Relaxed point defects in TeIn6Sb3Zr10Pt6Ni4 (P1)

Each is one defect in a periodic cell, named by the atoms that it adds and removes. Nearby atoms may have rearranged, and its site needn't be the most stable one. Unless it was free, the lattice is the bulk crystal's, which may come from another functional.

One In vacancy (In11Ni8Pt12Sb6Te2Zr20), relaxed in r2SCAN:
59
Lattice="9.9198 0.0078 6.2875 9.9303 0.0033 -6.3041 0.0283 9.9563 -6.2922" pbc="T T T"
In 12.905 8.91 -9.379
In 9.015 7.017 -9.309
Pt 6.986 5.906 -7.77
Ni 10.935 8.008 -7.738
Zr 10.942 3.014 -6.349
Zr 12.998 8.964 -6.264
Te 9.947 9.934 -6.303
Sb 7.921 3.855 -6.213
Zr 4.922 4.957 -6.193
Zr 14.923 4.994 -6.205
Sb 12.001 6.096 -6.248
Zr 8.968 6.924 -6.202
In 5.911 7.905 -6.217
In 15.865 7.929 -6.238
Zr 3.04 9.017 -6.215
Pt 11.903 1.064 -4.662
Ni 6.043 2.951 -4.672
Pt 9.999 4.961 -4.672
Ni 3.928 6.96 -4.701
Ni 13.889 6.979 -4.706
Pt 7.976 8.947 -4.638
Pt 17.891 9.012 -4.631
In 5.019 4.957 -3.178
In 14.916 4.985 -3.209
Sb 6.957 1.081 -3.076
Zr 3.958 2.049 -3.149
Zr 13.908 2.056 -3.149
Zr 17.893 3.964 -3.099
Zr 2.001 6.047 -3.107
Zr 11.989 6.128 -3.103
Zr 5.94 7.884 -3.133
Zr 15.873 7.916 -3.129
In 12.93 8.947 -3.112
Zr 9.963 0.057 -2.99
Zr 8.069 3.896 -3.047
In 9.036 6.988 -2.995
Zr 9.998 9.955 -3.033
Pt 14.916 0.027 -1.573
Pt 4.972 0.026 -1.526
Ni 18.829 1.97 -1.503
Pt 2.97 4.046 -1.527
Pt 12.901 4.061 -1.544
Pt 7.015 5.906 -1.504
Ni 8.854 1.91 -1.429
Ni 10.951 8.05 -1.444
Zr 10.896 2.982 -0.067
Te 19.823 0.037 -0.033
Zr 16.819 1.018 0.048
Zr 6.884 0.985 0.09
In 13.935 2.027 0.055
In 4.039 2.09 0.067
Sb 7.915 3.868 0.077
Sb 11.924 6.128 0.054
Zr 8.934 7.01 0.072
Pt 11.879 1.019 1.581
Ni 6.033 2.955 1.644
Pt 9.922 4.995 1.579
Sb 6.987 1.068 3.209
In 10.861 2.987 3.192
